Relaxed surfaces of Ba3K2Nb2Re2O13 (Cmcm)

Miller indices refer to the conventional cell with roughly a = 5.7 Å, b = 37.7 Å, c = 5.7 Å. A slab's termination, or an adsorbate's site, needn't be the most stable one. Unless it was free, the lattice is the bulk crystal's, which may come from another functional.

A (010) slab (12 Ba, 8 K, 8 Nb, 52 O and 8 Re atoms), relaxed in r2SCAN:
88
Lattice="8.0289 0 0 0.0001 8.0429 0 0 0 31.9378" pbc="T T F"
O 7.024 3.015 7.912
O 3.01 7.037 7.912
Ba 1.002 1.005 8.001
Ba 5.017 1.005 8.001
O 3.009 3.016 7.954
Ba 1.003 5.026 8.001
Ba 5.017 5.026 8.001
O 7.024 7.037 7.954
O 3.01 1.005 9.883
O 7.024 1.004 9.883
O 1 3.015 9.887
O 5.02 3.016 9.888
Re 7.024 3.015 9.92
O 3.01 5.026 9.883
O 7.024 5.027 9.883
O 1.005 7.037 9.888
Re 3.01 7.037 9.92
O 5.014 7.037 9.887
Nb 3.01 3.016 9.982
Nb 7.024 7.037 9.982
O 3.01 3.015 11.935
O 7.024 3.015 11.941
O 3.01 7.037 11.941
O 7.025 7.037 11.935
K 1.003 1.004 11.962
K 5.017 1.005 11.961
K 1.003 5.026 11.961
K 5.017 5.026 11.962
Re 3.01 3.015 13.929
Nb 7.025 3.015 13.858
Nb 3.011 7.037 13.858
Re 7.025 7.037 13.929
O 3.01 0.999 13.971
O 7.025 1.01 13.971
O 1.005 3.015 13.96
O 5.016 3.015 13.959
O 3.011 5.031 13.971
O 7.025 5.021 13.971
O 1.002 7.037 13.959
O 5.019 7.037 13.96
Ba 1.003 1.005 15.969
Ba 5.017 1.004 15.969
O 3.01 3.015 15.965
O 7.025 3.015 15.973
Ba 1.003 5.026 15.969
Ba 5.018 5.026 15.969
O 3.01 7.037 15.973
O 7.025 7.037 15.965
O 3.01 1.01 17.967
O 7.025 0.999 17.967
O 1.001 3.015 17.978
O 5.019 3.015 17.979
Re 7.025 3.015 18.009
O 3.01 5.021 17.967
O 7.025 5.031 17.967
O 1.005 7.037 17.979
Re 3.01 7.037 18.009
O 5.016 7.037 17.978
Nb 3.01 3.015 18.08
Nb 7.025 7.037 18.08
K 1.003 1.004 19.976
K 5.018 1.004 19.976
O 3.011 3.015 19.997
O 7.025 3.015 20.002
K 1.003 5.026 19.976
K 5.018 5.026 19.976
O 3.011 7.037 20.002
O 7.025 7.036 19.997
Re 3.011 3.015 22.017
Nb 7.025 3.015 21.956
Nb 3.011 7.036 21.956
Re 7.025 7.036 22.017
O 3.011 1.003 22.055
O 7.025 1.005 22.055
O 1.006 3.015 22.05
O 5.015 3.015 22.05
O 3.011 5.026 22.055
O 7.025 5.025 22.055
O 1.001 7.036 22.05
O 5.021 7.036 22.05
Ba 1.004 1.004 23.936
Ba 5.018 1.004 23.937
Ba 1.004 5.025 23.937
Ba 5.018 5.025 23.936
O 3.011 3.015 24.025
O 7.026 3.015 23.984
O 3.012 7.036 23.984
O 7.025 7.036 24.025
